Relaxed structures from a DFT study of these cases:
- a Ga vacancy with added H near the interface of amorphous HfO2 on amorphous InGa3Zn2O8
- a Ga vacancy near the interface of amorphous HfO2 on amorphous InGa3Zn2O8

They can include metastable forms and reference structures, such as a clean host or a free molecule. Learned potentials proposed many of the starting structures, and made any amorphous part.

A periodic cell (Ga29HHf40In10O160Zn20, charge +3, net moment 1 μB), relaxed in r2SCAN:
260
Lattice="11 0 0 0 11 0 0 0 25.96" pbc="T T T"
O 8.113 1.213 0.019
Ga 0.837 4.897 0.221
O 0.603 1.33 0.37
Ga 1.791 9.328 0.487
O 4.201 0.049 0.707
O 0.736 7.855 0.661
Zn 4.659 1.954 0.815
O 4.456 5.806 0.763
O 10.181 5.793 0.925
O 3.436 8.54 0.963
In 9.674 2.466 1.075
O 7.691 9.831 1.377
O 1.734 5.554 1.749
O 7.181 6.015 1.668
Zn 7.254 0.739 1.768
Zn 6.9 8.023 1.798
In 9.793 9.908 1.786
O 0.971 10.318 1.861
Ga 1.376 1.329 2.103
O 3.101 2.136 2.128
Zn 5.65 4.735 2.092
O 5.931 2.727 2.276
Ga 0.305 6.856 2.295
O 9.511 7.849 2.298
Ga 4.337 9.944 2.25
O 0.482 3.039 2.38
O 9.263 0.873 2.451
O 8.701 3.689 2.482
Ga 8.864 5.536 2.491
In 3.333 6.865 2.476
Zn 2.545 3.94 2.606
O 5.107 8.165 2.884
O 5.755 0.127 3.032
O 1.534 7.863 3.272
Zn 4.601 1.818 3.435
O 4.15 4.976 3.361
O 10.509 5.691 3.576
O 3.164 10.258 3.628
Zn 7.469 2.891 3.684
Ga 1.332 9.682 3.672
Ga 0.171 4.029 3.931
O 1.039 0.83 3.961
O 8.049 6.215 4.119
O 10.312 9.77 4.078
In 9.04 8.037 4.356
In 9.98 0.894 4.479
O 7.121 8.973 4.452
Ga 6.741 10.754 4.541
O 1.898 4.156 4.613
Ga 5.479 7.949 4.692
O 7.884 1.228 4.833
O 3.444 6.952 4.876
O 6.537 3.852 5.029
O 10.178 2.992 5.11
Ga 3.397 5.109 5.109
O 4.197 1.731 5.255
In 2.425 0.736 5.521
Ga 7.299 5.387 5.538
O 1.56 9.599 5.672
O 6.048 6.688 5.892
Ga 2.709 8.183 6.01
O 4.501 8.89 6.127
Zn 5.235 3.028 6.192
O 9.676 7.96 6.304
O 6.414 10.897 6.355
Zn 10.779 9.52 6.502
O 9.616 0.135 6.65
O 4.04 4.536 6.744
Ga 10.767 2.927 6.829
Ga 7.857 1.029 6.884
O 1.077 1.588 6.97
O 8.397 5.199 7.091
Ga 4.895 10.393 7.175
O 3.275 0.142 7.442
O 6.589 2.348 7.466
Zn 5.619 7.667 7.469
Ga 9.002 6.879 7.597
O 2.026 7.477 7.567
O 9.298 2.327 7.857
O 0.684 4.053 7.932
Zn 0.917 5.908 8.101
Zn 2.137 2.639 8.214
O 7.465 7.608 8.351
Ga 9.972 0.565 8.586
In 7.823 3.751 8.57
Ga 4.215 4.874 8.591
O 5.653 9.585 8.619
O 0.297 10.028 8.602
O 8.085 0.083 8.81
O 4.53 6.87 8.837
O 10.385 6.927 8.775
Ga 2.139 10.615 8.813
O 3.864 3.003 8.986
Zn 5.624 1.87 9.051
Ga 7.512 9.335 9.091
O 6.051 4.784 9.201
Ga 2.8 7.53 9.3
O 2.526 5.535 9.459
Ga 10.77 8.515 9.748
O 3.198 9.346 9.659
O 1.812 1.129 9.801
H 0.217 3.757 9.85
In 6.265 6.638 10.127
O 7.196 2.393 10.177
O 4.934 0.667 10.316
O 9.088 9.038 10.25
O 10.027 1.11 10.415
O 1.274 7.732 10.45
Ga 4.887 9.822 10.481
O 8.677 4.343 10.637
O 6.588 8.687 10.672
O 0.492 3.767 10.787
Ga 8.213 0.995 10.893
In 3.451 1.961 10.917
O 9.237 5.609 10.969
Ga 1.944 4.893 11.108
O 8.315 6.487 11.171
Zn 0.777 0.407 11.397
O 3.419 3.921 11.638
Zn 7.189 3.498 11.838
O 5.092 6.578 11.822
Ga 8.098 8.972 11.835
O 0.209 9.603 11.901
O 7.686 10.737 12.177
Ga 1.067 7.965 12.34
O 4.701 9.543 12.27
In 10.281 2.804 12.359
O 2.609 0.896 12.459
Ga 4.59 5.016 12.543
O 1.681 6.081 12.456
O 8.292 2.055 12.556
O 5.877 3.848 13.073
Zn 5.681 8.072 13.055
O 0.102 1.117 13.224
O 10.571 7.308 13.34
O 7.649 7.992 13.258
O 1.122 3.571 13.412
Zn 3.368 10.207 13.399
O 9.511 4.318 13.575
O 2.367 8.446 13.599
Zn 10.497 10.207 13.567
Hf 0.242 5.405 13.832
Hf 7.491 0.796 14.133
Hf 1.956 1.845 14.182
O 4.123 5.377 14.301
Zn 8.985 7.417 14.556
Hf 3.174 7.099 14.802
O 8.97 10.607 14.751
O 4.981 7.97 14.871
O 3.25 0.309 14.98
O 5.859 1.924 14.955
Hf 5.192 3.82 15.174
O 0.517 10.295 15.22
O 6.245 10.473 15.21
O 8.698 2.079 15.275
O 1.57 5.842 15.27
O 3.192 2.996 15.434
O 6.966 4.918 15.541
O 9.945 5.786 15.521
Hf 8.765 4.107 15.615
O 0.833 1.79 15.861
Hf 10.108 0.77 16.071
O 7.994 7.8 16.177
Hf 4.802 0.57 16.258
Hf 6.2 8.733 16.341
O 2.623 7.861 16.592
Hf 1.068 9.262 16.744
O 10.927 3.894 16.918
O 10.704 7.793 16.897
Hf 0.454 5.898 16.989
Hf 1.935 2.949 17.197
O 5.26 4.001 17.173
O 4.748 9.795 17.355
O 8.406 4.261 17.596
O 5.439 7.207 17.558
O 10.286 10.25 17.558
O 6.082 1.207 17.731
O 3.556 1.796 17.847
Hf 6.729 5.553 17.785
O 9.571 1.691 17.853
O 2.084 4.861 17.936
Hf 8.96 8.408 17.918
O 2.258 10.194 17.945
O 7.353 9.642 18.003
Hf 3.659 8.164 18.436
O 1.095 1.793 18.661
Hf 10.034 3.565 18.826
O 8.118 6.772 18.754
Hf 5.301 2.818 18.869
O 10.695 5.714 18.874
O 1.648 7.701 19.061
Hf 10.201 0.419 19.3
Hf 6.585 0.076 19.389
Hf 2.747 0.533 19.39
O 6.074 4.754 19.462
O 3.777 6.433 19.59
O 10.041 8.372 19.641
O 7.002 2.128 19.898
Hf 1.743 5.705 19.873
O 4.708 0.984 20.037
O 3.638 9.475 20.012
O 8.82 4.439 20.156
O 0.886 10.703 20.177
O 8.488 10.805 20.159
O 0.734 3.947 20.266
O 4.163 3.442 20.444
O 9.932 2.072 20.46
Hf 9.403 6.396 20.46
Hf 0.807 8.745 20.659
O 6.251 9.845 21.048
Hf 4.684 5.344 21.148
O 2.374 1.623 21.187
O 0.343 6.731 21.295
Hf 7.632 3.331 21.388
O 8.108 7.676 21.39
Hf 0.596 2.409 21.543
O 2.625 5.612 21.699
Hf 4.433 9.078 21.874
Hf 8.162 9.629 21.89
O 6.557 4.914 22.008
O 5.302 7.202 21.978
O 10.301 9.549 21.978
Hf 4.209 2.049 22.061
O 2.311 8.425 22.069
O 9.032 5.545 22.386
O 4.21 10.993 22.548
O 6.215 2.172 22.559
O 4.183 4.01 22.905
Hf 7.204 6.665 22.945
O 8.686 2.81 23.03
O 0.471 3.555 23.148
Hf 1.63 6.758 23.077
O 0.427 1 23.242
O 7.234 8.703 23.532
O 8.689 10.781 23.564
Hf 10.719 10.21 23.812
O 0.294 8.21 23.914
Hf 9.621 4.426 23.952
O 4.242 8.93 24.026
O 3.176 1.747 24.084
Hf 7.102 2.186 24.441
O 3.102 6.382 24.388
O 0.301 5.805 24.512
O 5.775 5.991 24.493
Hf 3.898 10.861 24.569
O 6.035 0.296 24.723
Hf 1.255 2.234 24.68
O 8.535 6.466 24.651
Hf 4.118 4.529 24.784
O 1.859 10.291 24.9
O 8.041 3.877 25.189
Hf 7.484 9.958 25.175
O 5.434 3.06 25.388
Hf 10.199 7.379 25.398
Hf 4.596 7.491 25.402
O 10.68 3.501 25.543
O 2.32 3.877 25.518
O 9.647 9.431 25.554
Zn 7.202 5.495 25.795
O 6.266 8.402 25.92

A periodic cell (Ga29HHf40In10O160Zn20, charge +4), relaxed in r2SCAN:
260
Lattice="11 0 0 0 11 0 0 0 25.96" pbc="T T T"
O 8.114 1.208 0.017
Ga 0.841 4.893 0.227
O 0.613 1.33 0.368
Ga 1.795 9.327 0.491
O 4.206 0.046 0.704
O 4.459 5.791 0.747
O 0.738 7.855 0.664
Zn 4.66 1.954 0.82
O 10.184 5.787 0.924
O 3.441 8.534 0.957
In 9.673 2.465 1.077
O 7.686 9.838 1.374
O 1.74 5.554 1.749
O 7.181 6.012 1.668
Zn 7.25 0.746 1.773
Zn 6.913 8.024 1.808
In 9.794 9.907 1.79
O 0.974 10.322 1.858
Ga 1.382 1.327 2.11
O 3.106 2.137 2.131
Zn 5.657 4.731 2.099
O 5.937 2.719 2.274
Ga 0.308 6.853 2.296
O 9.5 7.845 2.289
Ga 4.343 9.943 2.252
O 9.262 0.873 2.45
O 0.484 3.038 2.377
O 8.701 3.688 2.483
Ga 8.865 5.534 2.494
In 3.334 6.869 2.48
Zn 2.552 3.94 2.61
O 5.109 8.163 2.879
O 5.758 0.124 3.036
O 1.534 7.866 3.268
Zn 4.605 1.811 3.441
O 4.155 4.983 3.357
O 10.512 5.689 3.574
O 3.165 10.256 3.623
Zn 7.476 2.889 3.692
Ga 1.334 9.684 3.674
Ga 0.176 4.028 3.933
O 1.041 0.828 3.964
O 8.054 6.212 4.119
O 10.311 9.768 4.066
In 9.045 8.034 4.358
O 7.124 8.969 4.436
In 9.982 0.89 4.483
Ga 6.747 10.75 4.545
O 1.906 4.156 4.607
Ga 5.479 7.95 4.69
O 7.887 1.226 4.835
O 3.443 6.957 4.874
O 6.531 3.851 5.026
O 10.182 2.989 5.108
Ga 3.402 5.114 5.11
O 4.202 1.719 5.261
In 2.424 0.736 5.531
Ga 7.295 5.385 5.537
O 1.559 9.6 5.672
O 6.046 6.687 5.886
Ga 2.713 8.188 6.014
O 4.507 8.892 6.128
Zn 5.232 3.026 6.195
O 9.679 7.961 6.304
O 6.432 10.882 6.362
Zn 10.784 9.516 6.518
O 9.612 0.13 6.658
O 4.04 4.536 6.743
Ga 10.766 2.928 6.83
Ga 7.861 1.033 6.885
O 1.071 1.584 6.978
O 8.392 5.2 7.089
Ga 4.902 10.396 7.177
O 3.278 0.137 7.447
O 6.586 2.342 7.468
Zn 5.622 7.663 7.467
Ga 8.998 6.879 7.595
O 2.03 7.484 7.572
O 9.294 2.327 7.853
O 0.686 4.053 7.931
Zn 0.926 5.908 8.095
Zn 2.134 2.64 8.22
O 7.463 7.614 8.348
Ga 9.979 0.571 8.589
In 7.817 3.753 8.566
Ga 4.214 4.877 8.591
O 5.655 9.597 8.63
O 0.299 10.027 8.606
O 8.093 0.084 8.843
O 4.534 6.873 8.838
O 10.389 6.923 8.763
Ga 2.142 10.614 8.819
O 3.861 3.005 8.989
Zn 5.624 1.88 9.061
Ga 7.513 9.333 9.1
O 6.046 4.781 9.204
Ga 2.806 7.531 9.305
O 2.529 5.538 9.461
Ga 10.772 8.505 9.741
O 3.198 9.348 9.675
O 1.814 1.129 9.805
H 0.213 3.775 9.851
In 6.268 6.636 10.133
O 7.202 2.405 10.178
O 4.944 0.677 10.336
O 9.089 9.007 10.253
O 10.033 1.125 10.419
O 1.273 7.73 10.45
Ga 4.888 9.831 10.478
O 8.679 4.382 10.628
O 6.58 8.691 10.687
O 0.487 3.784 10.789
Ga 8.21 0.986 10.878
In 3.449 1.964 10.921
O 9.177 5.656 10.927
Ga 1.945 4.903 11.109
O 8.195 6.462 11.278
Zn 0.774 0.406 11.394
O 3.413 3.921 11.647
Zn 7.207 3.52 11.836
O 5.056 6.596 11.815
Ga 8.105 8.948 11.835
O 0.205 9.607 11.903
O 7.713 10.725 12.178
In 10.277 2.803 12.344
Ga 1.06 7.97 12.336
O 4.706 9.561 12.278
O 2.606 0.892 12.463
O 8.285 2.053 12.547
Ga 4.589 5.022 12.538
O 1.68 6.088 12.463
Zn 5.666 8.065 13.047
O 5.889 3.868 13.07
O 0.096 1.122 13.226
O 10.562 7.315 13.343
O 7.636 8.017 13.296
O 1.116 3.572 13.411
Zn 3.358 10.21 13.4
O 9.503 4.313 13.57
O 2.371 8.456 13.587
Zn 10.484 10.213 13.561
Hf 0.233 5.405 13.823
Hf 7.49 0.793 14.12
Hf 1.945 1.849 14.178
O 4.117 5.375 14.299
Zn 8.985 7.412 14.571
Hf 3.163 7.095 14.79
O 8.963 10.604 14.755
O 5.853 1.926 14.942
O 4.971 7.968 14.869
O 3.239 0.303 14.983
Hf 5.189 3.824 15.167
O 0.509 10.3 15.215
O 6.238 10.476 15.204
O 8.69 2.079 15.269
O 1.562 5.839 15.264
O 3.192 2.989 15.438
O 6.961 4.925 15.54
O 9.939 5.787 15.517
Hf 8.758 4.105 15.604
O 0.828 1.79 15.862
Hf 10.1 0.773 16.067
Hf 4.798 0.582 16.247
O 7.98 7.781 16.189
Hf 6.193 8.739 16.33
O 2.607 7.861 16.58
Hf 1.057 9.265 16.735
O 10.925 3.897 16.916
O 10.697 7.795 16.894
Hf 0.452 5.9 16.981
Hf 1.933 2.945 17.193
O 5.262 4.003 17.17
O 4.738 9.798 17.344
O 8.401 4.265 17.59
O 5.422 7.216 17.559
O 10.283 10.252 17.557
O 6.077 1.205 17.73
O 9.566 1.695 17.85
O 3.551 1.792 17.849
Hf 6.729 5.566 17.768
O 2.085 4.86 17.933
Hf 8.954 8.412 17.922
O 7.345 9.643 17.997
O 2.256 10.165 17.96
Hf 3.652 8.194 18.413
O 1.09 1.784 18.66
Hf 10.023 3.567 18.817
O 8.115 6.774 18.757
Hf 5.298 2.817 18.863
O 10.699 5.711 18.873
O 1.658 7.686 19.07
Hf 10.204 0.425 19.295
Hf 6.586 0.075 19.387
Hf 2.744 0.531 19.392
O 6.057 4.773 19.452
O 3.783 6.433 19.588
O 10.048 8.365 19.638
O 7 2.129 19.896
Hf 1.738 5.685 19.862
O 4.707 0.981 20.038
O 3.639 9.47 20.016
O 8.808 4.444 20.147
O 0.881 10.704 20.184
O 8.492 10.8 20.154
O 0.732 3.939 20.267
O 4.164 3.44 20.44
O 9.917 2.077 20.462
Hf 9.409 6.395 20.458
Hf 0.812 8.742 20.659
O 6.256 9.842 21.047
Hf 4.713 5.335 21.146
O 2.372 1.623 21.184
O 0.354 6.721 21.297
Hf 7.654 3.311 21.392
O 8.117 7.672 21.392
Hf 0.589 2.397 21.546
O 2.659 5.628 21.685
Hf 4.444 9.075 21.874
Hf 8.168 9.626 21.889
O 6.575 4.901 22.005
O 5.314 7.197 21.973
O 10.306 9.535 21.983
Hf 4.21 2.041 22.054
O 2.314 8.422 22.074
O 9.044 5.534 22.381
O 4.214 10.99 22.544
O 6.215 2.176 22.559
O 4.188 4.024 22.896
Hf 7.211 6.661 22.945
O 8.695 2.802 23.041
O 0.482 3.555 23.144
Hf 1.627 6.763 23.086
O 0.428 0.997 23.241
O 7.242 8.697 23.533
O 8.694 10.778 23.561
Hf 10.722 10.207 23.814
O 0.305 8.208 23.923
Hf 9.626 4.425 23.961
O 4.253 8.931 24.027
O 3.183 1.749 24.073
Hf 7.101 2.186 24.446
O 3.107 6.385 24.384
O 0.305 5.802 24.515
O 5.784 5.993 24.487
O 8.546 6.451 24.643
Hf 3.906 10.863 24.567
O 6.037 0.295 24.716
Hf 1.265 2.233 24.673
Hf 4.121 4.535 24.798
O 1.861 10.296 24.902
O 8.045 3.874 25.197
Hf 7.489 9.961 25.174
O 5.431 3.058 25.385
Hf 10.2 7.377 25.407
Hf 4.603 7.492 25.403
O 10.687 3.493 25.544
O 2.324 3.877 25.515
O 9.648 9.428 25.554
Zn 7.203 5.495 25.796
O 6.283 8.395 25.923

A periodic cell (Ga29HHf40In10O160Zn20, charge +2), relaxed in r2SCAN:
260
Lattice="11 0 0 0 11 0 0 0 25.96" pbc="T T T"
O 8.114 1.217 0.015
Ga 0.835 4.895 0.219
O 0.611 1.33 0.364
Ga 1.795 9.326 0.491
O 4.201 0.042 0.706
O 0.733 7.858 0.661
Zn 4.663 1.948 0.819
O 4.459 5.8 0.755
O 10.185 5.787 0.918
O 3.438 8.534 0.964
In 9.679 2.466 1.08
O 7.69 9.841 1.376
O 1.738 5.557 1.74
O 7.177 6.015 1.665
Zn 7.259 0.752 1.778
Zn 6.906 8.029 1.808
In 9.792 9.903 1.794
O 0.977 10.32 1.856
Ga 1.378 1.324 2.106
O 3.104 2.134 2.126
Zn 5.66 4.731 2.101
O 5.941 2.719 2.27
Ga 0.305 6.849 2.291
O 9.491 7.832 2.286
Ga 4.341 9.944 2.259
O 0.483 3.039 2.369
O 9.267 0.876 2.451
O 8.696 3.696 2.474
Ga 8.859 5.544 2.495
In 3.336 6.865 2.487
Zn 2.546 3.939 2.598
O 5.111 8.165 2.889
O 5.75 0.129 3.032
O 1.531 7.862 3.262
Zn 4.609 1.834 3.444
O 4.154 4.974 3.351
O 10.508 5.686 3.571
O 3.161 10.252 3.629
Zn 7.489 2.893 3.7
Ga 1.328 9.679 3.675
Ga 0.169 4.021 3.927
O 1.038 0.825 3.961
O 10.309 9.757 4.032
O 8.041 6.216 4.116
In 9.042 8.033 4.361
O 7.128 8.98 4.438
In 9.979 0.87 4.497
Ga 6.739 10.759 4.543
O 1.901 4.157 4.584
Ga 5.493 7.951 4.702
O 7.883 1.228 4.825
O 3.442 6.947 4.867
O 6.527 3.866 5.013
O 10.177 2.978 5.095
Ga 3.399 5.101 5.103
O 4.187 1.759 5.256
In 2.427 0.738 5.526
Ga 7.31 5.385 5.554
O 1.546 9.585 5.665
O 6.064 6.697 5.904
Ga 2.724 8.189 6.008
O 4.51 8.888 6.115
Zn 5.261 3.026 6.215
O 9.662 7.96 6.306
O 6.401 10.912 6.348
O 9.615 0.105 6.621
Zn 10.789 9.493 6.556
O 4.04 4.534 6.728
Ga 10.767 2.919 6.818
Ga 7.862 1.014 6.903
O 1.08 1.58 6.967
O 8.434 5.188 7.067
Ga 4.902 10.379 7.185
O 3.27 0.11 7.427
O 6.622 2.351 7.477
Zn 5.643 7.642 7.504
Ga 9.018 6.858 7.613
O 2.059 7.491 7.568
O 9.316 2.288 7.842
O 0.722 4.072 7.845
Zn 0.941 5.913 8.084
Zn 2.12 2.662 8.219
O 7.488 7.578 8.383
Ga 9.964 0.565 8.601
In 7.873 3.76 8.616
Ga 4.233 4.889 8.573
O 5.668 9.56 8.61
O 0.283 10.031 8.617
O 10.441 6.963 8.73
O 8.094 0.053 8.794
Ga 2.143 10.608 8.815
O 4.548 6.875 8.873
O 3.849 3.019 8.982
Zn 5.63 1.935 9.075
O 6.06 4.797 9.087
Ga 7.522 9.309 9.106
Ga 2.819 7.531 9.31
O 2.528 5.547 9.449
O 3.207 9.348 9.659
O 1.805 1.115 9.796
Ga 10.768 8.501 9.768
H 0.216 3.781 9.945
O 7.142 2.456 10.239
In 6.307 6.585 10.185
O 4.902 0.663 10.268
O 9.181 4.232 10.299
O 9.073 8.952 10.292
O 9.988 1.127 10.431
O 1.29 7.752 10.463
Ga 4.892 9.824 10.477
O 9.037 5.564 10.748
O 6.573 8.684 10.681
O 0.697 3.627 10.778
Ga 8.168 1.082 10.933
In 3.442 1.973 10.905
Ga 2 4.914 11.113
Zn 0.767 0.431 11.387
O 7.753 5.604 11.444
O 3.456 3.926 11.649
O 5.002 6.596 11.829
Zn 7.308 3.703 11.905
Ga 8.057 9.009 11.855
O 0.211 9.628 11.899
O 7.667 10.782 12.182
In 10.286 2.856 12.282
Ga 1.063 7.986 12.344
O 4.707 9.572 12.275
O 2.611 0.919 12.464
O 1.666 6.091 12.453
O 8.279 2.123 12.582
Ga 4.624 5.008 12.569
Zn 5.66 8.066 13.039
O 5.856 3.803 13.129
O 0.087 1.164 13.202
O 7.628 8.032 13.275
O 1.128 3.596 13.439
O 10.577 7.34 13.36
Zn 3.366 10.232 13.394
Zn 10.476 10.25 13.544
O 9.521 4.318 13.579
O 2.364 8.466 13.602
Hf 0.231 5.424 13.825
Hf 7.475 0.84 14.129
Hf 1.932 1.868 14.17
O 4.111 5.383 14.321
Zn 8.97 7.43 14.531
O 8.956 10.642 14.737
Hf 3.17 7.107 14.793
O 4.977 7.975 14.873
O 3.234 0.312 14.992
O 5.844 1.92 14.992
Hf 5.174 3.821 15.177
O 0.494 10.312 15.204
O 6.241 10.481 15.215
O 8.677 2.1 15.297
O 1.561 5.863 15.27
O 3.18 3 15.449
O 9.94 5.799 15.527
Hf 8.754 4.126 15.604
O 6.954 4.934 15.556
O 0.822 1.794 15.864
Hf 10.093 0.784 16.066
O 8.002 7.813 16.174
Hf 4.791 0.566 16.256
Hf 6.203 8.738 16.327
O 2.624 7.872 16.589
Hf 1.069 9.278 16.719
O 10.929 3.9 16.923
O 10.716 7.807 16.904
Hf 0.453 5.907 16.984
Hf 1.929 2.951 17.195
O 5.262 4.005 17.19
O 4.747 9.786 17.358
O 8.41 4.269 17.595
O 5.444 7.209 17.559
O 10.285 10.26 17.551
O 6.069 1.202 17.743
Hf 6.724 5.552 17.786
O 9.562 1.698 17.857
O 3.548 1.801 17.86
O 2.085 4.865 17.935
Hf 8.961 8.414 17.913
O 2.248 10.198 17.944
O 7.355 9.647 18.006
Hf 3.663 8.165 18.427
O 1.085 1.79 18.666
Hf 10.03 3.57 18.82
O 8.121 6.777 18.753
Hf 5.297 2.817 18.872
O 10.698 5.721 18.876
O 1.655 7.699 19.069
Hf 10.204 0.424 19.294
Hf 6.585 0.076 19.39
Hf 2.743 0.534 19.391
O 6.081 4.751 19.475
O 3.784 6.43 19.589
O 10.043 8.378 19.64
O 7.001 2.127 19.9
Hf 1.746 5.706 19.869
O 4.705 0.984 20.047
O 3.636 9.475 20.01
O 8.822 4.444 20.157
O 0.883 10.706 20.183
O 8.491 10.808 20.162
O 0.735 3.949 20.266
O 4.16 3.445 20.448
O 9.928 2.075 20.46
Hf 9.405 6.402 20.456
Hf 0.81 8.746 20.654
Hf 4.686 5.345 21.149
O 6.252 9.846 21.052
O 2.372 1.624 21.189
O 0.343 6.734 21.296
Hf 7.63 3.336 21.383
O 8.108 7.681 21.389
Hf 0.593 2.41 21.538
O 2.627 5.616 21.698
Hf 4.431 9.079 21.872
Hf 8.165 9.633 21.891
O 6.557 4.916 22.016
O 5.304 7.205 21.976
O 10.301 9.546 21.982
Hf 4.207 2.05 22.062
O 2.311 8.428 22.072
O 9.034 5.551 22.386
O 4.207 10.992 22.549
O 6.213 2.172 22.558
O 4.183 4.011 22.909
Hf 7.206 6.669 22.945
O 8.685 2.814 23.026
O 0.468 3.556 23.143
Hf 1.63 6.76 23.077
O 0.427 0.998 23.241
O 7.239 8.706 23.535
O 8.691 10.785 23.566
Hf 10.72 10.209 23.814
Hf 9.619 4.429 23.949
O 0.293 8.209 23.916
O 4.248 8.929 24.026
O 3.175 1.744 24.084
Hf 7.101 2.188 24.439
O 3.103 6.386 24.388
O 0.3 5.805 24.508
O 5.776 5.996 24.489
Hf 3.898 10.859 24.57
O 6.034 0.297 24.721
Hf 1.254 2.235 24.676
O 8.534 6.467 24.651
Hf 4.119 4.532 24.789
O 1.862 10.284 24.898
O 8.035 3.883 25.18
Hf 7.485 9.963 25.18
O 5.431 3.057 25.387
Hf 10.197 7.379 25.401
Hf 4.598 7.491 25.408
O 10.675 3.498 25.538
O 2.318 3.878 25.512
O 9.646 9.431 25.555
Zn 7.198 5.498 25.795
O 6.27 8.403 25.924
